Relaxed structures from a DFT study of La on Zr's site in ZrSiO4 (I41/amd)

They can include metastable forms and reference structures, such as a clean host or a free molecule. Learned potentials proposed many of the starting structures, and made any amorphous part.

A periodic cell (LaO120Si30Zr29, charge -1), relaxed in HSEsol:
180
Lattice="-9.8606 3.2869 -8.9047 3.2869 9.8606 8.9047 9.8606 -3.2869 -8.9047" pbc="T T T"
O -0.009 1.012 -15.955
O 1.288 3.287 -14.246
O 1.204 -0.038 -13.762
Zr 3.278 0 -13.352
Si -0.001 3.287 -13.29
O -3.341 2.068 -12.92
O 3.335 2.065 -12.922
O -0.002 2.066 -12.23
O 0 4.508 -12.23
Si -3.301 3.29 -11.866
Si 3.299 3.284 -11.866
O 2.062 0 -11.468
O 4.481 -0.015 -11.451
O 2.082 6.564 -11.458
O -4.504 3.296 -10.786
O -2.083 3.289 -10.803
O 2.081 3.285 -10.803
O 4.501 3.277 -10.786
Si 3.263 -0.008 -10.39
Zr -6.579 3.285 -10.387
Zr -0.001 3.287 -10.373
Si 3.292 6.56 -10.391
O 6.534 -1.205 -9.982
O -0.01 1.207 -9.959
O 6.527 1.211 -9.985
O 0.008 5.367 -9.959
O -3.297 1.232 -9.332
O 3.24 1.206 -9.328
O 3.295 5.341 -9.332
O -3.242 5.368 -9.328
O 3.29 7.762 -9.318
Si 6.455 0.003 -8.91
Zr -3.291 3.307 -8.908
Zr 3.289 3.266 -8.908
Si 0.021 6.58 -8.903
Zr 3.284 9.835 -8.919
O -7.778 3.275 -8.502
O -5.364 3.297 -8.481
O -1.213 3.288 -8.486
O 1.21 3.285 -8.487
O 5.362 3.276 -8.481
O 5.226 -0.004 -7.874
O 1.178 -0.012 -7.826
O 7.585 0.007 -7.789
O -1.18 6.586 -7.826
O 1.228 6.566 -7.834
O 5.366 6.559 -7.835
Zr 3.235 -0.011 -7.413
Si -6.579 3.288 -7.418
Si -0.001 3.287 -7.42
Si 6.577 3.286 -7.418
Zr 3.296 6.523 -7.426
Zr -3.237 6.584 -7.413
O -3.3 2.108 -7.013
O 3.278 2.058 -7.005
O -3.28 4.515 -7.005
O 3.298 4.466 -7.013
O 3.289 8.514 -6.965
O -0.003 2.075 -6.353
O 0 4.498 -6.353
O 6.586 4.5 -6.352
O 0.01 8.65 -6.358
O 6.561 -2.083 -6.338
O 6.563 2.086 -6.336
O -6.565 4.488 -6.336
Zr 6.547 0.002 -5.92
Si -3.294 3.308 -5.937
Si 3.292 3.265 -5.937
Zr -6.549 6.571 -5.92
Zr 0.02 6.577 -5.932
Zr 6.573 6.574 -5.934
Si 3.283 9.743 -5.929
O 2.053 -0.009 -5.508
O 4.475 -0.004 -5.521
O 2.08 6.527 -5.511
O 4.508 6.522 -5.511
O -4.477 6.577 -5.521
O -2.056 6.582 -5.508
O 8.57 -0.001 -5.341
O -4.501 3.293 -4.863
O -2.081 3.296 -4.881
O 2.079 3.278 -4.881
O 4.499 3.281 -4.863
O 8.654 3.325 -4.858
O 2.075 9.815 -4.854
O -2.079 9.853 -4.865
Zr -0.001 3.287 -4.466
Zr -0.003 9.864 -4.452
Si 3.273 -0.006 -4.448
Zr 6.58 3.287 -4.448
Si -3.275 6.58 -4.448
Si 3.294 6.551 -4.449
O 0.008 7.789 -4.053
O -0.003 1.205 -4.036
O 6.523 1.222 -4.017
O 0.001 5.369 -4.036
O 6.584 5.364 -4.036
O -6.522 7.792 -4.015
O 6.561 7.784 -4.036
O -3.288 1.223 -3.372
O 3.276 1.204 -3.381
O -3.278 5.369 -3.381
O 3.285 5.35 -3.372
O 9.844 5.378 -3.388
O -3.295 7.789 -3.38
O 3.301 7.769 -3.388
Zr -3.294 3.293 -2.971
Zr 3.292 3.28 -2.971
Zr 9.866 3.293 -2.963
Si 0.002 6.586 -2.973
Si 6.573 6.574 -2.967
Zr -3.288 9.86 -2.967
Zr 3.279 9.854 -2.963
O -1.222 3.288 -2.609
O 1.22 3.286 -2.609
O 7.796 3.286 -2.563
O -5.359 9.867 -2.554
O -1.217 9.854 -2.554
O 1.203 9.87 -2.554
O 5.377 3.302 -2.547
O 1.217 -0.053 -1.919
O -1.219 6.626 -1.919
O 1.221 6.623 -1.917
O 5.363 6.562 -1.898
O 7.783 6.585 -1.899
Si -0.001 3.287 -1.55
Si 6.596 3.295 -1.486
Zr -3.284 6.575 -1.482
Zr 3.286 6.566 -1.487
Zr 9.859 6.581 -1.487
Si -0.007 9.874 -1.487
O 3.331 2.076 -1.08
O 3.324 4.492 -1.077
O 9.866 4.5 -1.072
O 3.28 8.648 -1.072
O -3.295 8.652 -1.07
O -3.281 11.069 -1.07
O -0.001 1.997 -0.594
O -0.002 4.576 -0.594
O 6.624 4.509 -0.424
O 6.521 8.638 -0.424
O -0.005 8.672 -0.414
Si 3.404 3.284 -0.006
Zr 0.001 6.6 -0.014
Zr 6.573 6.574 0
Si -3.288 9.861 -0.001
Si 3.264 9.854 0.002
O -2.084 6.586 0.403
O 2.085 6.583 0.401
O 4.499 6.561 0.417
O 8.646 6.587 0.418
O 11.061 6.564 0.401
O 4.633 3.29 1.031
O 2.273 3.279 1.115
O -2.082 9.875 1.069
O 2.057 9.868 1.071
La -0.001 3.287 1.485
Si 3.285 6.569 1.483
Si 9.861 6.578 1.483
Zr -0.012 9.912 1.478
O 6.587 5.367 1.901
O 0.006 5.561 1.854
O 6.558 7.78 1.901
O -0.005 7.92 1.939
O 3.275 7.785 2.547
O 3.298 5.37 2.567
O -3.301 11.934 2.553
Si 6.573 6.574 2.971
Si 0.002 6.692 2.976
Zr 3.265 9.857 2.973
O -1.223 9.912 3.394
O 1.205 9.907 3.394
O 5.364 6.581 4.04
O 1.21 6.619 4.05
Zr 3.288 6.57 4.452
Si -0.009 9.883 4.456
O 3.276 8.645 4.851
O 6.58 8.645 5.525
Si 3.283 9.848 5.932
O 2.064 9.811 6.987
